Crystal record: La2Pd5Pt3Al6 (Pm)

This crystal was derived from LaPt4Al3 (R-3m; itself a constructed crystal) by replacing 62.5% of the Pt by Pd in an ordered pattern.

We optimised the atoms and lattice with plane-wave r2SCAN in VASP, keeping the symmetry. For comparison we relaxed it with PBEsol (VASP) and the machine-learned potential SevenNet-0.

Computing times, on virtual CPUs of a shared Intel Xeon server
Method | k-points | One run
r2SCAN (VASP) | 7×4×4 | 2.7 min on 12 CPUs
PBEsol (VASP) | 7×4×4 | 3.2 min on 6 CPUs
mBEEF (VASP) | 7×4×4 | 7.3 min on 4 CPUs
rSCAN (VASP) | 7×4×4 | 10 min on 4 CPUs
HSE06 (VASP) | 8×4×4 | 73 min on 16 CPUs
SevenNet-0 | n/a | under 1 s on 1 CPU
One run is the wall time to compute the 16-atom cell from scratch, at fixed geometry with those k-points, plus any analysis of its bands, orbitals and charges, which differs between methods. HSE06 (VASP) takes its exact exchange from every second k-point along each axis.

Optical values are for the mean permittivity over polarisations, from direct transitions, broadened by 0.1 eV or more, and lack excitons, local fields and phonons. They have a k-mesh of their own (10×6×6), which can leave them a few per cent off. Free electrons have Gaussian fillings of 0.2 eV here, and an assumed damping of 0.1 eV. In tests on known metals, the reflectance of orange or red light was typically 5 points off, but up to 30 in coloured ones such as copper and gold. In tests on known crystals, the index and extinction at 193 nm were typically 0.1 off, and at times 0.6.

The crystal is monoclinic (Pm). Its primitive cell in extended XYZ format, in Å:
16
Lattice="-2.1387 -3.7043 0 -6.4142 3.7032 -0.0061 2.1319 -1.2308 -8.9359" pbc="T T T"
Al -0.004 -2.467 -4.476
Al -2.141 1.236 -4.479
Al -4.277 2.469 -2.634
Al -2.143 -1.232 -2.604
Al -0.006 0.004 -6.318
Al -4.278 0.001 -6.315
La -4.284 2.473 -8.931
La -4.273 -0.002 -0.006
Pt -4.287 2.475 -5.309
Pt -2.137 -1.236 -5.285
Pt -4.279 0.001 -3.633
Pd -0.001 0 -3.624
Pd -0.007 -2.465 -6.982
Pd -2.142 1.237 -6.985
Pd -6.415 1.234 -1.979
Pd -2.139 1.235 -1.975

At 0 K, SevenNet-0 finds no imaginary vibration in a supercell of 32 atoms. Its r2SCAN energy of mixing from LaPt4Al3 and LaPd4Al3 in the R-3m structure is +36 meV/atom.

Property | r2SCAN | PBEsol | SevenNet-0
Formation energy (eV/atom) | −0.980 | −0.918 | −0.946
Volume per atom (Å³) | 17.70 | 17.33 | 18.11
Reflectance at 589 nm (%) | 60.3 | 57.9 | n/a
Refractive index at 589 nm | 1.78 | 1.67 | n/a
Extinction coefficient at 193 nm | 1.57 | 1.60 | n/a

It has no band gap in r2SCAN. It has none in HSE06 either.